Relaxed surfaces of ZnCdAsSb3 (P41)

Miller indices refer to the conventional cell with roughly a = 5.9 Å, c = 21.4 Å. A slab's termination, or an adsorbate's site, needn't be the most stable one. Unless it was free, the lattice is the bulk crystal's, which may come from another functional.

A (001) slab (4 As, 4 Cd, 12 Sb and 4 Zn atoms), relaxed in r2SCAN with the first 12 atoms held:
24
Lattice="5.9339 0 0 0 5.9339 0 0 0 33.4927" pbc="T T F"
Sb 4.759 0.813 12.534
Zn 0.867 5.024 12.586
Sb 5.845 2.94 13.956
As 2.749 5.787 14.043
Sb 1.85 1.757 15.614
Cd 3.756 3.826 15.597
Zn 0.91 0.867 17.931
Sb 5.121 4.759 17.879
Sb 2.994 5.845 19.301
As 0.147 2.749 19.387
Cd 2.108 3.756 20.941
Sb 4.176 1.85 20.958
Sb 0.922 1.386 6.989
Zn 5.319 5.331 7.76
Sb 2.887 0.117 8.514
As 5.821 3.149 8.769
Cd 3.797 2.139 10.239
Sb 1.792 4.116 10.277
Sb 1.127 5.055 23.231
Zn 5.069 0.893 23.263
As 3.191 0.068 24.671
Sb 5.926 3 24.735
Cd 2.472 2.334 25.827
Sb 4.205 4.413 26.495

A (110) slab (12 As, 12 Cd, 36 Sb and 12 Zn atoms), relaxed in r2SCAN:
72
Lattice="8.3917 0 0 0 21.3778 0 0 0 27.066" pbc="T T F"
Sb 2.561 7.045 7.429
Sb 6.516 4.241 7.475
Cd 0.803 4.972 7.852
Zn 4.861 6.128 8.192
Sb 4.954 11.887 8.408
Sb 8.357 9.572 8.625
Sb 6.099 18.237 8.874
As 2.171 18.549 8.976
Sb 1.952 2.633 9.1
Zn 4.138 1.144 9.177
Cd 8.314 19.862 9.216
As 6.795 13.515 9.269
As 6.079 2.624 9.456
Sb 6.061 8.226 9.525
As 1.862 8.136 9.731
Sb 2.631 12.468 9.716
Sb 4.169 20.012 9.847
Sb 8.185 1.16 10.095
Zn 8.311 11.767 10.15
Cd 3.838 9.846 10.401
Sb 1.414 17.074 11.061
Zn 7.118 17.356 11.191
Sb 5.879 14.952 11.269
Sb 2.49 4.235 11.41
Cd 3.057 14.761 11.351
Cd 5.307 4.278 11.513
Zn 1.141 6.56 11.497
Sb 6.861 6.621 11.705
Cd 4.269 20.208 12.644
Zn 0.039 1.246 12.728
Sb 0.238 11.826 12.848
Sb 4.157 9.538 13.191
As 6.414 18.701 13.197
Sb 2.189 18.472 13.364
As 1.89 2.699 13.476
Sb 6.343 13.274 13.506
Sb 6.245 2.586 13.56
As 2.306 13.388 13.59
Sb 2.007 7.783 13.702
As 6.173 8.012 13.869
Sb 0.039 20.227 13.875
Sb 3.958 1.138 14.218
Zn 4.156 11.935 14.338
Cd 8.319 9.519 14.422
Sb 5.726 17.31 15.361
Cd 7.28 14.967 15.553
Zn 3.054 17.248 15.569
Cd 1.139 4.072 15.715
Sb 1.706 14.924 15.656
Sb 6.708 4.263 15.797
Zn 5.47 6.667 15.875
Sb 2.782 6.385 16.005
Cd 0.358 20.535 16.665
Zn 4.277 1.078 16.916
Sb 4.403 11.849 16.971
Sb 0.027 9.323 17.219
Sb 1.565 1.779 17.35
As 2.334 18.824 17.334
Sb 6.527 18.915 17.541
As 6.509 13.312 17.61
As 5.792 2.826 17.797
Cd 4.273 9.174 17.85
Zn 0.058 11.833 17.889
Sb 2.244 13.322 17.966
As 2.024 7.861 18.09
Sb 6.489 7.548 18.192
Sb 4.23 20.261 18.441
Sb 7.634 1.198 18.658
Zn 7.727 16.817 18.874
Cd 3.393 15.66 19.214
Sb 6.072 14.93 19.591
Sb 1.635 17.734 19.637

A (110) slab (12 As, 12 Cd, 36 Sb and 12 Zn atoms), relaxed in r2SCAN:
72
Lattice="8.3917 0 0 0 21.3778 0 0 0 27.066" pbc="T T F"
Sb 6.476 4.162 7.341
Sb 2.582 6.981 7.515
Cd 0.7 4.985 7.847
Zn 4.959 6.117 8.181
Sb 4.979 11.852 8.402
Sb 0.012 9.535 8.631
Sb 6.077 18.253 8.871
As 2.146 18.574 8.95
Sb 1.944 2.667 9.108
Zn 4.146 1.187 9.18
As 6.819 13.488 9.242
Cd 8.288 19.897 9.202
As 6.069 2.677 9.455
Sb 6.078 8.229 9.532
Sb 2.656 12.455 9.702
As 1.89 8.116 9.787
Sb 4.144 20.04 9.817
Sb 8.169 1.19 10.09
Zn 8.35 11.755 10.142
Cd 3.866 9.845 10.433
Sb 1.412 17.075 11.025
Sb 5.889 14.936 11.227
Zn 7.113 17.347 11.18
Cd 3.06 14.759 11.328
Sb 2.496 4.238 11.433
Cd 5.318 4.282 11.524
Zn 1.144 6.55 11.547
Sb 6.867 6.627 11.722
Cd 4.264 20.218 12.618
Zn 0.025 1.262 12.721
Sb 0.246 11.823 12.845
Sb 4.163 9.539 13.222
As 6.405 18.702 13.175
Sb 2.184 18.475 13.325
As 1.879 2.701 13.491
Sb 6.351 13.283 13.484
Sb 6.236 2.594 13.582
As 2.317 13.39 13.575
Sb 2.012 7.786 13.741
Sb 0.033 20.228 13.844
As 6.182 8.013 13.891
Sb 3.95 1.134 14.221
Zn 4.171 11.951 14.345
Cd 8.323 9.529 14.448
Sb 5.721 17.316 15.344
Cd 7.27 14.971 15.542
Zn 3.052 17.238 15.519
Sb 1.7 14.927 15.633
Cd 1.136 4.07 15.738
Sb 6.698 4.248 15.839
Zn 5.475 6.658 15.886
Sb 2.784 6.386 16.041
Cd 0.329 20.534 16.633
Zn 4.238 1.066 16.924
Sb 4.418 11.879 16.976
Sb 0.052 9.351 17.249
As 2.306 18.805 17.279
Sb 1.54 1.766 17.364
Sb 6.51 18.918 17.534
As 6.519 13.366 17.611
As 5.768 2.799 17.824
Cd 4.3 9.208 17.864
Zn 0.05 11.876 17.886
Sb 2.252 13.356 17.958
As 2.049 7.885 18.116
Sb 6.511 7.564 18.195
Sb 4.184 20.224 18.435
Sb 7.608 1.163 18.664
Zn 7.629 16.806 18.885
Cd 3.496 15.674 19.219
Sb 1.614 17.67 19.551
Sb 6.112 14.851 19.725

A (103) slab (12 As, 12 Cd, 36 Sb and 12 Zn atoms), relaxed in r2SCAN with the first 26 atoms held:
72
Lattice="5.9339 0 0 0 27.8192 0 0 0 27.7685" pbc="T T F"
Sb 2.94 14.35 11.459
As 0.147 0.311 11.75
Cd 2.108 2.149 11.97
Cd 2.178 8.999 12.097
Zn 0.91 25.806 12.264
Sb 1.175 4.776 12.382
As 3.185 6.55 12.61
Sb 5.845 20.281 12.688
Cd 3.756 22.109 13.057
Sb 4.176 0.943 13.446
Sb 4.759 17.828 13.412
As 5.787 12.601 13.695
Sb 5.121 24.46 13.8
Sb 2.994 26.247 13.875
Sb 1.757 14.383 14.009
Sb 0.813 10.155 14.274
Sb 1.85 20.798 14.657
Zn 0.867 16.765 14.769
Sb 0.089 4.508 14.926
Sb 4.083 6.538 15.078
As 2.749 18.373 15.115
Cd 3.826 13.15 15.463
Zn 5.067 2.121 15.651
Zn 5.024 8.888 15.876
Sb 2.94 10.553 16.019
As 0.147 24.333 16.31
As 0.012 4.283 7.009
Sb 1.169 8.73 7.679
Sb 5.906 23.932 7.805
Cd 1.83 6 7.863
As 3.352 10.282 7.984
Zn 0.774 2.344 8.134
Cd 1.975 12.365 8.457
Sb 4.486 21.653 8.64
Sb 4.219 4.81 8.883
Cd 4.042 25.67 8.898
Sb 5.179 0.443 9.226
As 5.784 16.753 9.16
Sb 3.087 2.259 9.339
Sb 0.617 14.257 9.889
Zn 0.672 20.999 10.013
Sb 1.695 24.636 10.009
Sb 1.406 18.458 10.226
Sb 0.171 8.309 10.265
Sb 4.116 10.301 10.517
As 2.702 22.288 10.574
Cd 3.734 16.995 10.922
Zn 5.078 5.969 11.091
Zn 5.009 12.627 11.348
Cd 2.004 26.294 16.492
Cd 2.18 5.191 16.678
Zn 0.844 22.02 16.84
Sb 1.147 1.068 17.061
As 3.233 2.751 17.176
Sb 0.008 16.542 17.294
Cd 3.639 18.106 17.732
Sb 4.729 20.712 17.772
Sb 4.815 14.068 17.897
Sb 4.022 24.848 17.851
As 5.846 8.74 18.211
Sb 1.758 10.565 18.595
Sb 2.848 22.397 18.746
Zn 1.18 13.184 18.827
Sb 0.844 6.304 18.891
Zn 5.223 26.731 19.123
Sb 1.829 16.858 19.451
Sb 3.933 2.634 19.693
Cd 3.655 8.762 19.697
Sb 0.421 1.095 19.794
Zn 4.479 5.234 19.805
As 2.965 14.512 19.787
Sb 2.623 6.619 21.068

A (104) slab (12 As, 12 Cd, 36 Sb and 12 Zn atoms), relaxed in r2SCAN with the first 24 atoms held:
72
Lattice="5.9339 0 0 0 31.9434 0 0 0 24.5521" pbc="T T F"
As 5.787 6.054 11.161
Sb 0.089 29.812 11.224
Sb 5.845 13.8 11.261
Sb 0.813 3.551 11.385
As 0.147 21.702 11.453
Sb 4.759 11.268 11.628
Zn 0.91 19.328 11.63
Zn 5.067 27.346 11.601
Sb 1.757 7.773 11.727
Sb 4.083 31.8 11.665
Cd 3.756 15.556 11.887
Cd 2.108 23.49 11.934
Sb 1.175 26.031 12.716
Zn 5.024 2.069 12.79
Zn 0.867 10.022 12.819
Cd 3.826 6.346 12.99
Sb 5.121 17.777 12.958
Cd 2.178 30.251 13.037
Sb 2.94 3.695 13.169
Sb 4.176 22.085 13.221
As 3.185 27.754 13.194
Sb 1.85 14.03 13.284
Sb 2.994 19.535 13.288
As 2.749 11.564 13.391
Sb 0.199 2.42 6.896
Sb 5.922 18.041 6.978
As 5.802 26.221 7.219
Sb 0.853 8.047 7.29
As 5.807 10.537 7.359
Sb 4.522 15.657 7.478
Zn 5.207 0.304 8.08
Sb 4.446 4.149 8.13
Zn 0.721 24.184 8.122
Sb 1.449 12.205 8.345
Cd 4.047 19.586 8.299
Cd 1.769 27.619 8.319
Sb 1.155 30.408 8.7
Zn 5.162 6.595 8.781
Zn 0.677 14.715 8.766
Cd 2.151 2.807 9.001
Sb 5.146 22.149 8.98
Cd 3.708 10.721 9.065
Sb 2.926 8.035 9.151
As 3.069 0.251 9.283
Sb 1.708 18.41 9.259
Sb 3.042 23.936 9.332
Sb 4.183 26.518 9.262
As 2.697 15.995 9.451
As 5.841 1.625 15.092
Sb 0.018 25.434 15.183
Sb 0.003 9.452 15.3
As 0.121 17.341 15.413
Sb 0.894 31.093 15.399
Sb 4.815 6.911 15.533
Zn 0.707 14.951 15.524
Zn 5.177 22.845 15.57
Sb 4.071 27.492 15.643
Sb 1.758 3.376 15.718
Cd 3.628 10.964 15.918
Cd 2.201 18.941 15.967
Zn 1.177 5.931 16.337
Sb 1.439 21.612 16.319
Zn 4.539 30.095 16.256
Sb 4.732 13.487 16.514
Cd 2.465 25.356 16.515
Cd 3.654 1.467 16.587
As 3.324 23.022 17.213
Sb 2.877 15.229 17.287
Sb 4.289 17.679 17.318
As 2.976 7.081 17.472
Sb 1.844 9.458 17.456
Sb 2.596 31.097 17.673
